Relaxed surfaces of Os4Mg2Si5 (Ibam)

Miller indices refer to the conventional cell with roughly a = 7.6 Å, b = 16.1 Å, c = 5.2 Å. A slab's termination, or an adsorbate's site, needn't be the most stable one. Unless it was free, the lattice is the bulk crystal's, which may come from another functional.

A (011) slab (12 Mg, 24 Os and 30 Si atoms), relaxed in r2SCAN with the first 27 atoms held:
66
Lattice="7.4712 0 0 -3.7356 8.326 0 0 0 29.2861" pbc="T T F"
Mg 0.805 1.324 11.692
Si 5.875 2.347 12.036
Si 3.736 7.058 12.22
Si 2.14 3.442 12.404
Mg 4.54 4.465 12.748
Si -0.553 5.595 13.128
Os 3.736 1.631 13.195
Os 1.926 5.74 13.177
Os 0 3.312 13.76
Os -1.926 7.53 13.778
Si 0.553 7.675 13.827
Mg 6.666 0.479 14.207
Si 1.596 1.502 14.551
Si 3.736 6.212 14.735
Si 5.332 2.597 14.919
Mg 2.931 3.62 15.263
Si 0.553 4.749 15.643
Os 3.736 0.786 15.71
Os -1.926 4.895 15.692
Os 0 2.467 16.275
Os 1.926 6.684 16.293
Si -0.553 6.829 16.342
Mg -2.931 7.959 16.722
Si 5.875 0.656 17.066
Si 3.736 5.366 17.25
Si 2.14 1.751 17.434
Mg 4.54 2.774 17.778
Mg 4.685 5.364 7.227
Si 1.901 4.96 7.588
Si -3.514 8.123 7.565
Si -0.991 7.238 8.189
Si 4.09 0.926 8.322
Os 3.431 3.287 8.276
Os 1.881 7.277 8.482
Os -0.3 5.099 8.619
Mg 6.468 1.844 9.149
Os 1.765 0.799 9.223
Si 1.286 3.185 9.265
Si 5.277 4.233 9.737
Si 3.69 7.722 9.928
Mg 2.866 5.142 10.297
Si 0.6 6.48 10.433
Os 4.097 2.312 10.494
Os -1.862 6.432 10.866
Os 0.279 4.248 11.161
Si 3.146 0.178 11.288
Os 1.858 8.325 11.537
Os 1.836 4.091 17.885
Si -0.602 3.931 18.161
Os 0.283 8.211 18.312
Os -1.853 6.032 18.599
Si 0.607 5.975 18.934
Os 0.364 1.778 18.959
Mg 2.885 7.283 19.136
Si -2.139 8.26 19.605
Si 3.735 4.668 19.681
Os 5.62 3.285 20.149
Si 5.038 0.925 20.223
Mg 2.793 2.298 20.442
Os 1.757 5.224 20.814
Os -0.346 7.411 20.867
Si 0.427 3.145 21.115
Si -0.787 5.158 21.109
Os -0.277 0.789 21.215
Mg 4.438 6.564 21.693
Si 1.875 7.425 21.843

A (101) slab (12 Mg, 24 Os and 30 Si atoms), relaxed in r2SCAN with the first 22 atoms held:
66
Lattice="9.1256 0 0 -4.5243 7.9251 0 0 0 26.7184" pbc="T T F"
Si 1.125 4.123 11.516
Mg 6.817 0.582 11.662
Si -2.265 5.109 12.12
Os 4.677 6.175 12.244
Si 0.386 0.664 12.278
Os 2.329 2.131 12.311
Os 5.332 3.091 12.278
Os 0.041 6.163 12.278
Si 4.338 0.763 12.435
Mg -0.879 3.046 12.893
Si 2.35 6.232 13.039
Si 3.795 4.35 13.68
Mg -2.103 7.537 13.825
Si 6.331 1.895 14.283
Os 8.34 0.527 14.407
Si 1.157 1.993 14.441
Os 6.104 4.42 14.441
Os 0.812 7.492 14.441
Os 1.468 4.408 14.474
Si -0.717 5.474 14.598
Mg 3.852 2.076 15.056
Si 5.019 6.459 15.202
Si -0.06 1.729 7.445
Mg 1.05 6.087 7.491
Si 5.201 2.678 7.793
Os 3.927 0.459 7.877
Si -1.657 6.13 7.942
Si 3.703 6.153 8.016
Os -1.67 3.271 8.158
Os -3.546 7.674 8.281
Mg 6.8 0.641 8.45
Os 3.255 3.883 8.474
Si 0.878 3.662 8.572
Si 2.175 1.716 9.02
Mg 5.606 5.041 9.452
Os -0.54 5.016 9.871
Si 0.326 7.263 9.862
Os 4.265 1.601 10.161
Si 4.241 7.406 10.181
Os -0.023 1.957 10.31
Si 6.961 2.987 10.442
Os 2.276 6.026 10.41
Mg -2.147 7.497 10.74
Si 3.5 3.887 10.821
Si 2.645 6.696 15.898
Mg -0.835 3.085 15.978
Os 3.868 4.557 16.309
Si -0.817 7.595 16.276
Os 1.566 0.701 16.409
Si 1.903 3.177 16.537
Os 6.403 1.057 16.557
Os -2.441 5.567 16.847
Si 5.818 3.319 16.856
Mg 0.538 5.542 17.266
Si 8.494 0.942 17.699
Si -3.859 6.921 18.146
Os 2.889 6.7 18.244
Mg 3.869 2.017 18.268
Os 0.565 2.909 18.438
Os -1.312 7.311 18.56
Si 2.441 4.43 18.702
Os 6.741 2.199 18.841
Si -1.325 4.452 18.777
Si 0.943 7.905 18.925
Mg 5.094 4.495 19.227
Si 1.603 0.929 19.274

A (121) slab (12 Mg, 24 Os and 30 Si atoms), relaxed in r2SCAN with the first 26 atoms held:
66
Lattice="9.1256 0 0 1.5153 9.0379 0 0 0 25.2683" pbc="T T F"
Mg 8.461 4.12 10.349
Si 4.107 1.97 10.491
Si 6.457 2.491 10.984
Mg 2.103 0.341 11.125
Os 8.313 0.943 11.26
Mg 8.349 7.027 11.429
Si 5.654 7.593 11.686
Si 3.788 4.496 11.826
Si 1.702 7.715 11.825
Si 0.722 2.784 12.101
Os 1.479 5.205 12.112
Os 6.115 5.24 12.11
Os 5.31 0.634 12.169
Os 3.711 7.202 13.099
Os 2.906 2.595 13.158
Os 7.542 2.63 13.156
Si 8.299 5.051 13.167
Si 7.319 0.12 13.443
Si 5.233 3.339 13.443
Si 3.367 0.242 13.583
Mg 0.672 0.808 13.839
Os 9.833 6.892 14.009
Mg 6.918 7.495 14.143
Si 2.564 5.345 14.285
Si 4.914 5.865 14.778
Mg 9.685 3.715 14.919
Si 9.692 7.829 7.056
Mg 5.13 6.443 7.441
Mg 9.709 4.14 7.587
Os 2.358 6.435 7.746
Si 5.38 1.715 7.844
Si 3.251 4.275 7.995
Si 7.058 4.499 8.047
Os 3.137 1.828 8.331
Si 3.625 8.593 8.273
Os 8.33 6.54 8.625
Os 7.485 2.24 8.735
Si 0.701 1.747 9.026
Si 6.602 0.014 9.318
Os 10.439 8.458 9.352
Os 5.815 8.395 9.453
Os 5.075 3.987 9.564
Si 1.191 5.936 9.77
Si 6.344 6.052 9.849
Mg 3.706 6.546 10.081
Os 2.149 3.266 10.286
Os 6.872 4.569 14.982
Mg 5.315 1.29 15.187
Si 2.677 1.783 15.419
Si 7.83 1.899 15.499
Os 3.946 3.849 15.705
Os 4.721 8.479 15.816
Os 9.223 8.415 15.917
Si 2.419 7.821 15.95
Si 8.32 6.089 16.242
Os 1.536 5.595 16.533
Os 0.691 1.295 16.643
Os 5.884 6.007 16.938
Si 6.911 8.28 16.995
Si 1.963 3.337 17.222
Si 5.77 3.56 17.274
Si 3.641 6.12 17.425
Os 6.663 1.4 17.522
Mg 8.438 3.696 17.681
Mg 3.891 1.393 17.827
Si 8.454 0.007 18.213
